Relaxed structures from a DFT study of S on O's site next to Zr on Si's site in SiO2 (P3221)

They can include metastable forms, forms that only their symmetry keeps from distorting, and reference structures, such as a clean host or a free molecule. Many lattices were held, and may come from another functional. Learned potentials proposed many of the starting structures, and made any amorphous part.

A supercell with the defect (95 O, 1 S, 47 Si and 1 Zr atoms), relaxed in r2SCAN:
144
Lattice="-12.2981 4.2602 0 -2.4596 -12.7805 0 7.3788 4.2602 10.8321" pbc="T T T"
Si -11.009 -1.95 0.074
Si -6.012 -1.963 0.073
Si -1.165 -1.945 0.068
O -2.143 -6.317 0.418
O -11.979 2.774 0.525
O -4.609 -10.297 0.594
O -7.113 -6.055 0.633
O -12.032 -5.981 0.607
O -7.008 2.51 0.635
O -9.542 -1.711 0.701
O -4.549 -1.75 0.734
O -2.176 -11.056 1.138
O -9.583 -6.819 1.127
O -4.631 -6.804 1.113
O -4.583 1.717 1.119
O -9.499 1.911 1.103
O -12.011 -2.466 1.246
O -7.054 -2.463 1.204
O -2.038 -2.502 1.342
Si -10.994 2.118 1.639
Si -1.267 -6.773 1.696
Si -3.642 -10.836 1.774
Si -11.041 -6.544 1.755
Si -6.076 -6.535 1.777
Si -8.522 -2.238 1.839
Si -6.024 1.973 1.802
Si -3.55 -2.227 1.914
O -11.64 0.691 1.984
O -1.707 -8.206 2.297
O -11.628 -7.914 2.368
O -9.05 -3.642 2.437
O -1.72 0.563 2.415
O -6.575 -7.905 2.459
O -4.035 -3.647 2.503
O -6.559 0.596 2.458
O -1.541 -5.726 2.892
O -10.92 -5.449 2.931
O -5.967 -5.387 2.912
O -3.622 -9.778 2.998
O 1.34 -1.209 2.967
O -8.448 -1.132 3.013
O -5.94 3.08 2.976
O -3.544 -1.117 3.09
Zr -0.544 -4.148 3.388
Si -2.632 -8.641 3.565
Si -7.521 -8.514 3.618
Si -9.997 -4.298 3.57
Si -5.018 -4.291 3.615
Si -7.492 0.002 3.645
Si -10.036 4.234 3.577
Si -2.644 0.101 3.664
O -8.498 -7.376 4.208
O -3.525 -7.445 4.179
O -10.995 -3.19 4.193
O -3.6 1.286 4.202
O -5.935 -3.133 4.261
O -1.469 -2.748 4.339
O 1.303 1.08 4.251
O -8.374 1.181 4.295
O -9.058 -4.896 4.744
O -9.026 3.677 4.707
O -1.695 -9.196 4.757
O -4.107 -4.955 4.77
O -6.59 -0.654 4.816
O -4.149 3.736 4.845
O -1.722 -0.293 4.943
S 1.179 -4.477 5.025
Si -3.581 -6.356 5.374
Si -8.524 -6.272 5.388
Si -5.986 -2.017 5.427
Si 1.275 2.203 5.414
Si -8.497 2.333 5.421
Si -3.624 2.333 5.444
Si 1.409 -6.467 5.474
Si -1.218 -1.711 5.544
O -7.051 -6.051 6.016
O -2.111 -6.119 6.009
O -9.387 -2.305 6.041
O -4.515 -1.698 6.011
O 0.317 -1.622 6.038
O 2.755 2.429 6.01
O -2.164 2.546 6.098
O -7.049 2.602 6.076
O -4.596 -6.856 6.533
O 0.344 -6.949 6.59
O 2.786 -2.349 6.607
O 0.284 1.737 6.606
O -4.617 1.798 6.606
O -7.054 6.023 6.569
O -6.878 -2.592 6.654
O -2.076 -2.22 6.815
Si -1.106 -6.585 7.196
Si -6.042 -6.544 7.186
Si 1.303 -2.152 7.217
Si 3.777 2.01 7.188
Si -6.078 2.053 7.246
Si -8.367 -2.473 7.263
Si -3.614 -2.144 7.279
Si -1.172 1.999 7.255
O -4.11 -3.575 7.816
O -1.657 -7.931 7.884
O 0.805 -3.517 7.908
O -1.747 0.634 7.896
O -6.631 0.664 7.852
O 3.291 0.65 7.897
O -4.152 4.906 7.898
O -8.789 -3.795 8.085
O 3.838 -5.455 8.242
O -5.918 -5.399 8.317
O -1.009 -5.395 8.287
O 3.822 3.193 8.286
O 1.334 -1.029 8.381
O -1.051 3.088 8.448
O -6.019 3.157 8.426
O -3.707 -1.052 8.467
Si -7.594 -0.036 8.945
Si 2.297 -8.525 9.049
Si -5.02 -4.236 8.974
Si -0.145 -4.228 8.994
Si 2.339 0.035 9.045
Si -2.676 0.034 9.079
Si -0.113 4.245 9.065
Si -5.082 4.299 9.072
O 1.382 -7.292 9.547
O 3.656 -3.223 9.548
O -5.991 -3.14 9.65
O -1.142 -3.14 9.644
O -3.567 1.189 9.75
O 1.456 1.186 9.741
O -6.008 5.444 9.747
O -1.043 5.412 9.674
O -4.016 -4.824 10.097
O -6.683 -0.654 10.133
O 0.76 -4.846 10.189
O 3.272 -0.673 10.159
O -1.72 -0.634 10.198
O -4.145 3.674 10.226
O 0.844 3.674 10.242
O 5.431 3.602 10.355
Si 3.713 -2.116 10.724
Si 1.305 -6.243 10.781
Si -6.108 -2.008 10.798
Si -1.194 -2.029 10.814
Si -1.075 6.583 10.784
